Relaxed surfaces of LiGaZnSi3S3 (P2/m)

Miller indices refer to the conventional cell with roughly a = 60.3 Å, b = 3.8 Å, c = 6.3 Å, beta = 93.4°. A slab's termination, or an adsorbate's site, needn't be the most stable one. Unless it was free, the lattice is the bulk crystal's, which may come from another functional.

A (112) slab (40 Ga, 40 Li, 120 S, 120 Si and 40 Zn atoms), relaxed in r2SCAN+rVV10 with the first 138 atoms held:
360
Lattice="9.8288 0 0 0.6757 60.3972 0 0 0 26.1021" pbc="T T F"
Si 4.666 20.684 10.797
Si 1.206 35.169 10.813
Zn 2.502 51.97 10.835
Ga 5.355 11.65 10.863
Si 6.624 28.464 10.853
S 7.945 45.382 10.914
Ga 0.426 13.793 11.027
Si 1.71 30.664 11.04
Si 6.131 37.318 11.008
Zn 7.383 54.135 10.978
Li 1.014 41.812 11.144
S 3.026 47.417 11.082
Ga 3.914 1.684 11.245
S 8.32 8.248 11.187
Si 9.577 25.079 11.165
Zn 8.755 3.768 11.333
Ga 5.278 18.444 11.345
S 3.438 10.452 11.413
Si 0.257 20.583 11.398
Si 4.665 27.303 11.356
Si 6.627 35.073 11.416
Li 5.935 44.148 11.35
S 7.915 51.899 11.43
Li 2.566 58.593 11.473
Si 1.722 37.324 11.618
S 2.995 54.098 11.61
S 1.92 0.642 11.716
Si 9.581 31.737 11.733
S 6.39 41.805 11.701
Zn 3.962 8.089 11.846
S 8.362 14.882 11.8
Si 5.169 25.058 11.774
Li 1.044 48.577 11.753
Zn 5.876 50.882 11.849
Li 8.795 10.393 11.941
Si 4.669 33.913 11.92
S 1.476 44.089 11.894
S 3.448 17.166 11.994
Si 10.086 27.234 11.961
S 7.918 58.329 11.978
S 6.843 4.873 12.084
Si 8.116 21.647 12.076
Li 7.272 0.378 12.221
S 1.924 7.072 12.264
Li 3.903 14.823 12.344
Si 3.212 23.898 12.278
Si 5.173 31.668 12.338
Si 9.582 38.388 12.297
Ga 4.561 40.527 12.35
S 6.401 48.519 12.282
Zn 1.084 55.203 12.362
Ga 5.925 57.287 12.449
Li 8.824 17.159 12.55
Si 10.09 33.891 12.529
S 1.519 50.723 12.507
S 6.813 11.554 12.613
Zn 2.455 4.836 12.716
Si 3.708 21.653 12.686
Si 8.128 28.306 12.654
Ga 9.413 45.178 12.668
S 1.894 13.588 12.78
Si 3.215 30.507 12.841
Ga 4.484 47.321 12.831
Zn 7.337 7.001 12.86
Si 8.633 23.802 12.881
Si 5.173 38.287 12.897
S 6.48 55.065 12.931
S 5.342 1.496 12.951
S 9.985 40.424 12.955
S 6.779 18.344 13.147
S 0.456 3.702 13.172
Si 1.763 20.48 13.205
Si 8.131 34.965 13.221
Zn 9.427 51.766 13.243
S 1.594 57.271 13.151
Ga 2.452 11.446 13.271
Si 3.72 28.261 13.261
S 5.041 45.179 13.322
Ga 7.351 13.589 13.434
Si 8.636 30.461 13.448
Si 3.228 37.114 13.416
Zn 4.48 53.932 13.386
S 9.952 47.213 13.489
S 5.416 8.044 13.595
Si 6.674 24.876 13.573
Li 7.94 41.608 13.552
Ga 1.011 1.48 13.653
Zn 5.851 3.564 13.74
S 0.534 10.248 13.82
Ga 2.374 18.24 13.752
Si 7.182 20.379 13.805
Si 1.762 27.099 13.764
Si 3.724 34.869 13.824
Li 3.032 43.944 13.758
S 5.012 51.695 13.838
Li 9.492 58.389 13.881
Si 8.648 37.12 14.026
S 9.921 53.894 14.018
S 8.846 0.438 14.124
Si 6.678 31.533 14.141
S 3.487 41.602 14.108
S 5.459 14.678 14.208
Si 2.266 24.854 14.182
Li 7.97 48.374 14.161
Zn 1.059 7.885 14.253
Li 5.891 10.19 14.349
Si 1.766 33.71 14.328
S 8.402 43.885 14.302
Zn 2.973 50.678 14.257
S 0.545 16.962 14.402
Si 7.183 27.03 14.369
S 5.015 58.125 14.386
S 3.94 4.669 14.492
Si 5.213 21.443 14.484
Li 4.369 0.174 14.629
S 8.849 6.868 14.672
Si 0.308 23.695 14.686
Si 2.27 31.464 14.746
Si 6.678 38.184 14.704
S 3.498 48.315 14.69
Li 1 14.619 14.752
Ga 1.658 40.323 14.757
Zn 8.009 54.999 14.769
Si 7.187 33.688 14.937
S 8.445 50.519 14.915
Ga 3.021 57.083 14.857
S 3.909 11.35 15.02
Li 5.921 16.956 14.958
Zn 9.381 4.632 15.124
Si 0.804 21.449 15.094
Si 5.225 28.103 15.062
Ga 6.51 44.974 15.075
S 8.82 13.385 15.188
Si 10.14 30.303 15.249
Ga 1.58 47.117 15.239
Zn 4.434 6.797 15.267
Si 5.73 23.598 15.289
Si 2.269 38.083 15.305
S 8.241 17.736 6.873
S 2.171 5.761 6.974
Si 5.879 27.059 7.136
S 3.919 58.732 7.122
S 7.931 7.316 7.31
Si 1.528 34.705 7.297
Li 3.022 0.686 7.434
Li 5.616 18.149 7.406
Si 9.933 24.883 7.39
S 6.787 43.822 7.422
S 2.287 49.014 7.423
Zn 0.369 7.113 7.455
S 3.089 12.284 7.48
Li 5.472 12.47 7.511
S 7.58 51.261 7.465
Li 9.189 15.691 7.588
Si 8.839 31.227 7.575
Si 5.778 33.402 7.587
Si 1.247 38.295 7.648
S 1.182 1.968 7.693
S 7.564 13.854 7.793
S 3.298 19.177 7.826
Si 4.738 24.914 7.944
Si 0.969 32.561 7.939
Si 5.219 22.581 7.952
S 6.403 40.224 8.007
Si 4.602 28.743 8.123
S 2.516 55.501 8.064
S 7.712 57.782 8.108
Si 7.437 21.377 8.25
Si 9.39 22.771 8.233
Si 6.586 38.12 8.248
Ga 2.401 57.722 8.217
S 6.147 4.06 8.309
Si 3.919 34.915 8.25
Li 5.059 42.363 8.298
Zn 1.639 3.96 8.369
Zn 7.989 5.331 8.399
Ga 10.259 40.292 8.443
Ga 5.694 45.346 8.443
Zn 6.64 55.969 8.418
Zn 3.125 7.11 8.479
Si 4.806 31.175 8.512
S 0.991 45.612 8.481
Ga 0.903 47.861 8.457
Si 2.423 25.33 8.617
Si 8.946 37.445 8.579
S 6.071 47.513 8.563
Ga 8.041 18.9 8.704
Si 9.241 29.184 8.659
Li 8.728 44.43 8.72
Zn 5.878 51.671 8.665
Si 3.424 21.003 8.847
Si 7.512 27.543 8.837
S 1.415 8.594 8.881
Si 9.547 35.119 8.914
Li 5.572 58.788 8.86
S 6.379 10.653 9.016
Ga 8.094 12.14 8.959
Ga 3.018 13.761 8.996
S 1.133 52.083 8.983
Si 4.594 37.108 9.06
Li 3.926 48.703 9.086
Zn 0.919 54.256 9.066
Li 2.186 10.76 9.178
Si 8.306 25.283 9.218
S 5.82 54.161 9.231
S 4.809 0.807 9.322
Ga 6.566 2.151 9.336
Zn 7.084 8.213 9.28
Si 2.693 31.849 9.33
Zn 8.872 51.187 9.28
S 1.341 15.178 9.412
Si 7.411 33.979 9.38
S 9.291 42.021 9.379
Si 3.064 27.518 9.473
Li 0.553 0.843 9.571
S 6.331 17.484 9.618
Si 1.274 21.903 9.636
S 0.97 58.714 9.625
S 9.79 5.08 9.744
Si 2.647 38.443 9.721
S 4.187 44.2 9.68
S 4.931 7.275 9.829
Li 6.861 15.146 9.815
Li 2.171 17.816 9.782
Si 6.183 24.252 9.818
Si 8.149 31.756 9.858
Zn 3.926 55.369 9.941
Ga 7.501 40.678 10.042
S 9.264 48.787 9.977
Ga 8.877 57.568 10.039
S 4.418 50.856 10.122
S 9.88 11.714 10.176
Si 1.091 28.57 10.225
Si 3.12 33.986 10.2
S 3.15 40.492 10.339
Ga 2.35 45.413 10.254
Zn 5.284 5.004 10.351
S 4.816 13.836 10.381
Si 6.591 21.968 10.35
Si 6.132 30.703 10.426
Ga 7.399 47.544 10.393
S 8.311 1.666 10.522
Zn 0.431 7.262 10.528
S 9.669 18.644 10.497
Si 1.757 24.058 10.48
Si 8.125 38.441 10.525
S 9.351 55.344 10.536
S 4.59 57.47 10.647
S 3.308 3.888 10.725
S 3.628 54.879 15.377
S 2.346 1.297 15.455
S 7.413 3.423 15.566
Si 8.639 20.326 15.577
Si 5.179 34.709 15.622
S 7.095 40.123 15.606
Zn 6.504 51.505 15.575
S 8.454 57.101 15.58
Ga 9.365 11.223 15.71
Si 0.803 28.064 15.676
S 2.119 44.931 15.722
Ga 4.586 13.354 15.848
S 3.785 18.275 15.763
Si 10.173 36.799 15.752
Zn 1.651 53.763 15.751
Si 3.815 24.782 15.902
Si 5.844 30.197 15.877
S 6.884 47.053 15.926
S 2.518 7.911 15.98
Ga 7.887 1.199 16.063
S 7.5 9.98 16.125
Ga 9.263 18.09 16.06
Zn 3.009 3.398 16.161
Si 8.615 27.011 16.244
Si 0.753 34.515 16.284
Li 4.764 40.951 16.32
Li 9.903 43.621 16.287
S 2.005 51.492 16.273
S 2.749 14.567 16.422
Si 4.288 20.324 16.381
S 6.974 53.688 16.358
S 5.965 0.053 16.477
Si 5.662 36.864 16.466
S 0.604 41.283 16.485
Li 6.383 57.924 16.531
Si 3.871 31.249 16.629
S 7.473 16.746 16.723
Si 9.353 24.788 16.722
S 5.594 43.589 16.69
Zn 7.892 7.58 16.822
Si 4.242 26.918 16.772
Zn 9.68 50.555 16.822
Ga 10.199 56.616 16.767
S 2.127 57.96 16.78
S 1.116 4.606 16.871
Si 8.459 33.484 16.884
Li 4.75 48.008 16.924
Zn 6.016 4.511 17.036
Li 3.009 10.064 17.016
Si 2.341 21.659 17.042
S 5.802 6.684 17.12
Ga 3.917 45.007 17.106
Ga 8.67 46.627 17.143
S 0.557 48.114 17.086
Si 7.217 23.648 17.188
S 5.52 50.173 17.221
Li 2.039 60.376 17.242
Si 9.252 31.224 17.265
Si 3.512 37.764 17.255
Zn 1.057 7.096 17.437
Li 8.036 14.338 17.382
Si 7.523 29.584 17.443
Ga 8.723 39.868 17.398
S 0.864 11.254 17.539
Si 7.818 21.322 17.523
Si 4.512 33.437 17.485
Ga 6.033 10.906 17.645
S 5.945 13.155 17.621
Si 2.129 27.592 17.59
Zn 3.81 51.658 17.623
Zn 0.295 2.798 17.684
Ga 1.242 13.421 17.659
Ga 6.505 18.475 17.66
Zn 8.775 53.436 17.703
Zn 5.296 54.807 17.733
Li 1.877 16.405 17.804
S 0.788 54.708 17.793
Ga 4.534 1.045 17.885
Si 0.349 20.647 17.854
Si 3.016 23.852 17.852
Si 7.374 35.996 17.869
Si 9.327 37.39 17.852
S 9.052 0.985 17.994
S 4.42 3.266 18.038
Si 2.333 30.024 17.979
S 0.533 18.543 18.096
Si 5.966 26.206 18.164
Si 2.197 33.853 18.158
Si 1.716 36.186 18.15
S 3.637 39.59 18.276
S 9.2 44.913 18.309
S 5.753 56.799 18.41
Si 5.689 20.472 18.455
Si 1.158 25.365 18.515
Si 7.925 27.54 18.528
Li 7.575 43.076 18.514
S 9.184 7.506 18.637
Li 1.463 46.297 18.591
S 3.846 46.483 18.622
Zn 6.566 51.654 18.647
S 4.648 9.753 18.679
S 9.977 14.945 18.68
Si 6.831 33.884 18.712
Li 1.319 40.618 18.696
Li 3.914 58.081 18.668
Si 5.407 24.062 18.805
S 8.834 51.451 18.792
S 3.017 0.035 18.98
Si 1.057 31.709 18.966
S 4.765 53.006 19.128
S 8.524 41.031 19.229

A (210) slab (24 Ga, 24 Li, 72 S, 72 Si and 24 Zn atoms), relaxed in r2SCAN+rVV10 with the first 80 atoms held:
216
Lattice="6.2875 0 0 2.8051 60.6544 0 0 0 25.1392" pbc="T T F"
S 1.212 13.277 10.606
Ga 5.204 13.332 10.613
Si 1.798 28.058 10.558
Si 4.15 28.053 10.558
Si 4.943 30.249 10.833
Si 7.295 30.244 10.833
Ga 3.888 44.97 10.778
S 7.881 45.025 10.785
Ga 2.1 1.143 10.987
S 4.332 1.1 10.981
S 4.73 47.051 11.039
Ga 7.009 47.102 11.046
Zn 5.129 3.211 11.246
Ga 1.963 17.957 11.194
S 4.31 18.009 11.2
S 1.233 3.3 11.257
Si 1.803 34.639 11.385
Si 4.154 34.683 11.39
Si 1.007 20.126 11.466
Si 4.94 20.076 11.46
Zn 3.911 51.532 11.602
S 7.834 51.511 11.599
Si 7.315 36.825 11.659
Si 4.962 36.882 11.666
Zn 2.176 7.526 11.788
S 4.449 7.628 11.801
S 4.683 53.7 11.874
Zn 7.003 53.684 11.872
Si 1.794 24.532 12.019
Si 4.146 24.503 12.016
S 1.355 9.826 12.077
Li 5.191 9.813 12.075
Li 3.855 41.279 12.218
S 7.72 41.319 12.223
Si 4.941 26.699 12.291
Si 7.293 26.717 12.294
S 7.84 57.914 12.403
Li 4.012 58.133 12.43
S 4.577 43.593 12.509
Li 7.009 43.606 12.51
Li 2.084 14.225 12.629
S 4.515 14.238 12.631
Li 7.886 60.353 12.709
S 4.058 60.572 12.736
Si 1.8 31.114 12.846
Si 4.152 31.132 12.848
S 1.372 16.512 12.916
Li 5.238 16.553 12.921
Si 4.947 33.329 13.124
Si 7.299 33.3 13.12
Li 3.902 48.019 13.064
S 7.737 48.006 13.062
Zn 2.089 4.147 13.267
S 4.41 4.132 13.265
S 4.644 50.203 13.338
Zn 6.917 50.305 13.351
S 1.258 6.32 13.54
Zn 5.182 6.3 13.538
Si 4.131 20.95 13.473
Si 1.778 21.007 13.48
Si 4.939 23.148 13.749
Si 1.798 37.705 13.673
Si 4.152 37.755 13.679
Si 7.29 23.193 13.755
S 4.782 39.823 13.939
Ga 7.13 39.874 13.945
S 7.86 54.532 13.882
Zn 3.964 54.62 13.893
Ga 2.083 10.729 14.094
S 4.362 10.781 14.1
S 4.761 56.731 14.158
Ga 6.992 56.688 14.152
Si 1.798 27.588 14.306
Si 4.15 27.582 14.306
S 1.212 12.806 14.354
Ga 5.204 12.862 14.361
Ga 3.888 44.5 14.526
S 7.881 44.555 14.533
Si 4.943 29.779 14.581
Si 7.295 29.773 14.581
S 7.854 45.514 6.848
S 4.331 1.579 6.991
S 4.708 47.583 7.082
S 1.261 3.826 7.443
S 4.282 18.545 7.431
Si 7.333 29.729 7.384
Si 1.799 34.959 7.443
Si 1.032 20.855 7.46
Ga 3.65 45.718 7.603
Si 5.109 29.663 7.749
S 7.792 52 7.726
Ga 2.326 1.903 7.763
S 4.472 7.951 7.843
Ga 6.788 47.206 7.781
Zn 5.374 3.32 7.937
Si 4.993 37.304 7.924
Ga 2.032 18.788 7.974
S 4.652 54.337 7.984
Si 5.218 20.291 8.141
Si 4.135 25.164 8.105
Si 3.937 35.28 8.094
Si 7.164 36.86 8.344
Zn 3.643 52.39 8.329
Li 5.304 10.049 8.449
S 1.374 10.339 8.384
Si 7.241 27.549 8.434
S 7.658 41.723 8.425
Zn 2.427 8.35 8.518
Si 1.961 25.423 8.502
Si 4.925 27.374 8.472
Zn 6.787 53.908 8.479
Li 3.668 41.723 8.565
S 7.786 58.354 8.579
S 4.609 44.102 8.73
Li 3.832 58.508 8.721
Li 7.107 43.909 8.774
Li 4.947 0.027 8.889
S 1.243 0.399 8.983
Li 2.259 14.675 9.001
S 4.556 14.673 8.995
Si 1.768 31.394 8.971
Si 4.11 31.433 8.992
Li 5.201 16.864 9.182
S 1.368 17.008 9.166
Si 4.986 33.628 9.315
Si 7.341 33.67 9.279
S 7.728 48.485 9.304
Li 3.926 48.556 9.314
S 4.409 4.614 9.529
Zn 2.07 4.656 9.506
S 4.644 50.726 9.53
Si 1.714 21.528 9.649
Zn 6.913 50.991 9.56
Zn 5.172 6.879 9.692
Si 4.085 21.547 9.711
S 1.261 6.792 9.796
Si 4.919 23.778 9.896
Si 7.281 23.789 9.916
Si 1.813 38.239 9.928
Si 4.16 38.241 9.907
Ga 7.14 40.427 10.137
Zn 3.993 55.12 10.091
S 4.772 40.307 10.172
S 7.871 55.019 10.152
Ga 2.091 11.213 10.282
Ga 7.039 57.282 10.326
S 4.376 11.224 10.377
S 4.781 57.213 10.407
S 4.312 0.618 14.732
Ga 2.054 0.55 14.814
S 4.717 46.607 14.762
Ga 7.001 46.619 14.857
Zn 5.1 2.712 15.048
S 1.222 2.813 14.988
Ga 1.953 17.405 15.002
S 4.321 17.524 14.967
Si 0.993 19.593 15.211
Si 4.933 19.591 15.232
Si 1.812 34.043 15.223
Si 4.174 34.053 15.243
S 7.832 51.039 15.343
Si 5.008 36.285 15.428
Zn 3.921 50.953 15.447
Si 7.379 36.303 15.49
Zn 2.179 6.841 15.58
S 4.448 7.106 15.609
S 4.683 53.217 15.611
Zn 7.023 53.175 15.633
S 1.365 9.347 15.835
Li 5.167 9.275 15.825
Si 4.107 24.204 15.824
Si 1.752 24.162 15.861
S 7.725 40.823 15.973
Li 3.892 40.967 15.957
Si 4.983 26.399 16.148
S 4.537 43.158 16.145
Li 6.833 43.157 16.138
Si 7.324 26.437 16.168
S 7.85 57.432 16.156
Li 4.146 57.805 16.251
S 4.484 13.729 16.409
Li 1.985 13.923 16.365
Li 8.065 59.978 16.419
Li 5.425 16.109 16.574
Si 7.131 32.409 16.637
Zn 6.666 49.481 16.621
S 4.111 60.132 16.56
Zn 2.306 3.923 16.66
S 1.435 16.109 16.714
Si 1.852 30.282 16.706
Si 4.167 30.457 16.667
Li 3.789 47.782 16.69
Zn 5.449 5.442 16.81
Si 1.929 20.972 16.795
S 7.719 47.493 16.755
Si 5.156 22.551 17.045
Si 4.957 32.667 17.034
Si 3.875 37.54 16.998
S 4.441 3.494 17.156
Si 4.1 20.527 17.215
Ga 7.061 39.044 17.166
Zn 3.719 54.512 17.203
S 4.621 49.88 17.296
S 1.301 5.831 17.413
Ga 2.304 10.626 17.359
Si 3.983 28.168 17.391
Ga 6.767 55.929 17.376
Ga 5.442 12.114 17.537
Si 7.293 22.873 17.696
Si 1.773 36.977 17.679
S 4.811 39.286 17.708
S 7.832 54.006 17.697
Si 1.759 28.102 17.756
S 4.385 10.249 18.057
S 4.761 56.252 18.148
S 1.239 12.318 18.291

A (20-1) slab (32 Ga, 32 Li, 96 S, 96 Si and 32 Zn atoms), relaxed in r2SCAN+rVV10 with the first 108 atoms held:
288
Lattice="7.5547 0 0 0 60.8651 0 0 0 26.3338" pbc="T T F"
Zn 0 52.406 10.913
Zn 3.777 52.406 10.913
S 1.889 57.949 10.891
S 5.666 57.949 10.891
S 1.889 15.096 11.023
S 5.666 15.096 11.023
Si 0 38.781 10.991
Si 3.777 38.781 10.991
Si 0 34.273 11.105
Si 3.777 34.273 11.105
Ga 1.889 1.686 11.439
Ga 5.666 1.686 11.439
Si 0 20.743 11.446
Si 3.777 20.743 11.446
Zn 1.889 55.727 11.361
Zn 5.666 55.727 11.361
Si 1.889 37.554 11.585
Si 5.666 37.554 11.585
S 0 18.589 11.758
S 3.777 18.589 11.758
Li 0 59 11.807
Li 3.777 59 11.807
Zn 0 4.912 11.938
Zn 3.777 4.912 11.938
Si 1.889 24.039 11.946
Si 5.666 24.039 11.946
S 1.889 42.093 11.861
S 5.666 42.093 11.861
S 0 0.572 12.128
S 3.777 0.572 12.128
S 0 45.576 12.225
S 3.777 45.576 12.225
Zn 1.889 8.058 12.326
Zn 5.666 8.058 12.326
Ga 0 40.8 12.262
Ga 3.777 40.8 12.262
Si 1.889 21.727 12.414
Si 5.666 21.727 12.414
Si 0 27.343 12.443
Si 3.777 27.343 12.443
S 1.889 3.705 12.622
S 5.666 3.705 12.622
Ga 0 11.471 12.935
Ga 3.777 11.471 12.935
Si 0 25.036 12.899
Si 3.777 25.036 12.899
Si 1.889 30.647 12.94
Si 5.666 30.647 12.94
Li 1.889 44.266 12.908
Li 5.666 44.266 12.908
S 1.889 48.759 12.851
S 5.666 48.759 12.851
S 0 6.954 13.087
S 3.777 6.954 13.087
S 0 52.033 13.247
S 3.777 52.033 13.247
Li 1.889 14.72 13.425
Li 5.666 14.72 13.425
Si 1.889 28.34 13.394
Si 5.666 28.34 13.394
Si 0 33.951 13.435
Si 3.777 33.951 13.435
Ga 0 47.516 13.399
Ga 3.777 47.516 13.399
S 1.889 10.227 13.483
S 5.666 10.227 13.483
S 1.889 55.281 13.712
S 5.666 55.281 13.712
Si 0 31.643 13.891
Si 3.777 31.643 13.891
Si 1.889 37.259 13.92
Si 5.666 37.259 13.92
Zn 1.889 50.928 14.008
Zn 5.666 50.928 14.008
S 0 13.41 14.109
S 3.777 13.41 14.109
Ga 0 18.187 14.072
Ga 3.777 18.187 14.072
S 0 58.414 14.206
S 3.777 58.414 14.206
Si 1.889 34.948 14.388
Si 5.666 34.948 14.388
Zn 0 54.074 14.396
Zn 3.777 54.074 14.396
S 1.889 16.893 14.473
S 5.666 16.893 14.473
Li 0 60.852 14.527
Li 3.777 60.852 14.527
S 0 40.398 14.576
S 3.777 40.398 14.576
Si 1.889 21.433 14.749
Si 5.666 21.433 14.749
Si 0 38.243 14.887
Si 3.777 38.243 14.887
Ga 1.889 57.301 14.894
Ga 5.666 57.301 14.894
Zn 1.889 3.26 14.973
Zn 5.666 3.26 14.973
Si 0 24.713 15.229
Si 3.777 24.713 15.229
Si 0 20.205 15.343
Si 3.777 20.205 15.343
S 1.889 43.89 15.311
S 5.666 43.89 15.311
S 1.889 1.037 15.443
S 5.666 1.037 15.443
Zn 0 6.58 15.421
Zn 3.777 6.58 15.421
Li 5.666 12.936 6.687
Si 0.011 33.898 6.782
Si 3.763 33.898 6.78
Si 5.662 30.147 7.092
S 0 52.93 7.067
S 3.777 52.93 7.067
Si 5.664 35 7.35
S 0.066 11.952 7.43
S 3.712 11.951 7.43
Ga 1.888 47.036 7.437
Ga 5.666 47.036 7.438
S 1.889 56.154 7.508
S 5.666 56.154 7.508
Si 1.887 34.953 7.554
Si 3.959 31.727 7.67
Si 7.367 31.725 7.667
Li 1.889 15.339 7.797
S 3.786 40.387 7.783
S 7.545 40.388 7.783
Si 1.885 30.663 7.861
S 3.821 13.984 7.969
S 7.51 13.985 7.969
S 0 59.286 7.96
S 3.777 59.286 7.96
Si 5.666 22.327 8.144
Zn 1.889 52.311 8.078
Zn 5.666 52.311 8.077
Zn 0 55.016 8.108
Zn 3.777 55.016 8.108
S 5.666 17.71 8.219
S 1.889 17.766 8.228
Si 1.889 22.325 8.16
Ga 3.827 19.053 8.446
Ga 7.505 19.053 8.446
Si 5.665 37.029 8.419
Si 1.888 37.09 8.384
Ga 1.889 58.115 8.597
Ga 5.666 58.115 8.597
Si 3.784 38.506 8.674
Si 7.547 38.506 8.674
Li 1.888 41.577 8.91
Li 5.665 41.592 8.915
Li 0 0.415 9.037
Li 3.777 0.414 9.039
S 1.889 44.694 9.05
Li 5.666 11.214 9.113
Li 1.889 11.253 9.079
Si 3.78 21.319 9.142
Si 7.553 21.319 9.142
S 5.666 44.694 9.051
S 1.889 1.884 9.182
S 5.666 1.885 9.182
S 0 47.846 9.211
S 3.777 47.846 9.211
Zn 1.889 4.059 9.314
Zn 5.666 4.059 9.314
Si 5.665 29.081 9.297
Si 3.782 25.576 9.393
Si 7.551 25.576 9.393
S 0 5.279 9.542
S 3.777 5.279 9.542
Si 1.889 24.267 9.497
Si 5.666 24.256 9.505
Si 1.888 28.955 9.46
Zn 0.003 7.544 9.754
Zn 3.775 7.544 9.754
Ga 0 45.713 9.936
Ga 3.777 45.713 9.936
S 1.889 8.676 10.016
S 5.666 8.67 10.014
Si 3.834 27.8 10.042
Si 7.497 27.8 10.042
Si 3.795 32.18 10.015
Si 7.543 32.18 10.012
S 1.889 51.346 10.142
S 5.666 51.346 10.142
Ga 3.8 13.984 10.277
Ga 7.532 13.984 10.277
Li 1.888 48.971 10.305
Li 5.666 48.972 10.304
Si 1.889 35.526 10.4
Si 5.666 35.541 10.412
S 0 54.665 10.571
S 3.777 54.665 10.571
S 0.002 11.785 10.713
S 3.776 11.785 10.713
Li 5.666 17.467 10.728
Si 1.891 31.008 10.67
Si 5.669 30.958 10.674
Li 1.889 17.48 10.751
Li 1.889 41.507 15.582
Li 5.666 41.52 15.604
S 0.002 47.202 15.621
S 3.776 47.202 15.621
Si 1.887 27.975 15.662
Si 5.664 28.027 15.66
S 0 4.322 15.763
S 3.777 4.322 15.763
Si 5.666 23.445 15.924
Si 1.889 23.462 15.939
Li 1.888 10.017 16.031
Li 5.666 10.017 16.031
Ga 3.8 45.003 16.056
Ga 7.532 45.003 16.056
S 1.889 7.641 16.192
S 5.666 7.641 16.192
Si 3.79 26.805 16.32
Si 7.537 26.805 16.318
Si 3.835 31.182 16.292
Si 7.498 31.182 16.292
S 1.889 50.311 16.318
S 5.666 50.317 16.32
Ga 0 13.279 16.397
Ga 3.777 13.279 16.397
Zn 0.003 51.443 16.58
Zn 3.775 51.442 16.58
Si 1.889 34.717 16.835
Si 5.666 34.727 16.829
S 0 53.708 16.792
S 3.777 53.708 16.792
Si 1.889 30.027 16.875
Si 3.781 33.408 16.934
Si 7.551 33.408 16.934
Si 5.667 29.902 17.039
Zn 1.889 54.928 17.02
Zn 5.666 54.927 17.02
S 0 11.147 17.125
S 3.778 11.147 17.125
Si 3.779 37.667 17.192
Si 7.553 37.667 17.192
Li 5.666 47.772 17.221
S 1.889 57.102 17.152
S 5.665 57.102 17.152
S 1.889 14.3 17.282
S 5.666 14.3 17.282
Li 1.889 47.734 17.255
Li 0 58.57 17.302
Li 3.777 58.573 17.293
Li 1.89 17.384 17.401
Li 5.667 17.368 17.395
Ga 1.889 0.872 17.737
Ga 5.666 0.872 17.737
Si 3.786 20.466 17.659
Si 7.547 20.467 17.659
Si 5.666 21.948 17.917
Ga 3.827 39.933 17.888
Ga 7.505 39.933 17.888
Si 1.889 21.878 17.959
S 1.889 41.219 18.105
S 5.666 41.276 18.113
Zn 0 3.97 18.226
Zn 3.777 3.97 18.226
Si 1.889 36.659 18.174
Si 5.666 36.658 18.186
Zn 1.889 6.675 18.256
Zn 5.666 6.675 18.256
S 3.821 45.002 18.364
S 7.511 45.002 18.364
S 0 60.567 18.374
S 3.777 60.566 18.374
S 3.789 18.58 18.537
S 7.545 18.58 18.537
Si 1.892 28.316 18.471
Li 1.889 43.647 18.532
Si 7.375 27.25 18.664
Si 3.963 27.251 18.666
S 1.889 2.833 18.826
S 5.666 2.833 18.826
Si 1.89 24.029 18.752
Ga 1.889 11.957 18.898
Ga 5.666 11.957 18.898
S 0.066 47.035 18.904
S 3.712 47.035 18.904
Si 5.667 23.981 18.976
Si 5.67 28.828 19.242
S 0 6.057 19.266
S 3.777 6.057 19.266
Si 0.017 25.077 19.553
Si 3.763 25.077 19.552
Li 5.666 46.051 19.647
